Relaxed structures: Al0.125Ga0.875As/In0.4375Al0.3125Ga0.25P on GaAs(001)

Each layer is strained to the substrate's lattice, and an alloy is one quasirandom cell.

A superlattice of the two layers (Al13As24Ga25In10P24), relaxed in r2SCAN:
96
Lattice="7.9917 0 0 0 7.9917 0 0 0 33.8234" pbc="T T T"
Ga 4.001 4.037 0.712
Ga 7.986 4.037 0.685
Ga 4 7.957 0.691
Al 7.984 7.958 0.666
As 1.992 4.021 2.107
As 6 4.015 2.117
As 1.989 7.968 2.091
As 6 7.974 2.101
Ga 1.996 1.995 3.496
Al 5.994 1.993 3.501
Ga 1.996 5.998 3.534
Ga 5.995 5.998 3.535
As -0.001 1.997 4.919
As 3.995 1.998 4.917
As 0 5.996 4.945
As 3.995 5.995 4.942
Ga 0.002 0.005 6.346
Ga 3.993 0.005 6.346
Ga 0.002 3.992 6.346
Ga 3.993 3.992 6.345
As 1.996 0.001 7.761
As 5.996 0.002 7.758
As 1.998 3.996 7.763
As 5.993 3.994 7.76
Ga 1.996 1.998 9.173
Ga 5.996 1.997 9.173
Ga 1.996 5.995 9.176
Ga 5.996 5.995 9.176
As 0 1.995 10.593
As 3.996 1.99 10.58
As 0.001 5.997 10.603
As 3.995 6.003 10.591
Ga 3.995 0.007 12.019
Al 7.99 0.006 12.019
Ga 0 3.99 12.013
Ga 3.996 3.991 11.98
As 1.997 0.016 13.439
As 5.994 0.017 13.437
As 2.017 3.984 13.411
As 5.975 3.98 13.41
Ga 2.018 5.984 14.815
Ga 5.974 5.983 14.809
Ga 2.019 2.012 14.875
Al 5.973 2.009 14.869
As 7.99 5.908 16.175
As 4.004 1.992 16.339
As 7.985 2.085 16.257
As 3.998 5.997 16.254
Al 3.996 4.033 17.708
Al 7.989 4.036 17.716
Al 3.997 7.95 17.731
In 7.989 7.954 17.757
P 2 4.095 19.016
P 5.988 4.093 19.031
P 2.118 7.898 19.15
P 5.874 7.891 19.162
In 2.037 2.04 20.522
In 5.953 2.034 20.531
Al 2.025 5.955 20.49
Ga 5.951 5.952 20.522
P 0.013 5.983 21.769
P 3.968 5.878 21.89
P 0.002 1.991 21.984
P 3.992 2.105 22.105
In 0.026 4.051 23.414
Ga 3.98 4.051 23.419
In 0.026 7.92 23.414
In 3.972 7.93 23.414
P 5.89 4.104 24.794
P 2.111 4.006 24.885
P 5.994 7.879 24.909
P 2.001 7.984 25.003
Ga 2.035 5.959 26.249
Ga 5.954 5.954 26.245
Al 2.039 2.031 26.271
In 5.957 2.031 26.256
P 7.99 5.871 27.493
P 0.099 2.116 27.63
P 3.994 5.987 27.622
P 3.9 1.998 27.758
Al 0.018 4.048 28.987
Al 3.979 4.043 29.005
In 0.018 7.938 28.954
Al 3.979 7.939 29.003
P 1.995 4.121 30.327
P 5.997 4.099 30.29
P 2.089 7.878 30.409
P 5.906 7.895 30.368
In 2.012 2.023 31.764
In 5.978 2.021 31.756
Al 2.01 5.978 31.796
Ga 5.978 5.978 31.76
P 4.003 5.979 33.136
P 7.983 5.993 33.106
P 3.998 2.014 33.303
P 7.988 2.005 33.274
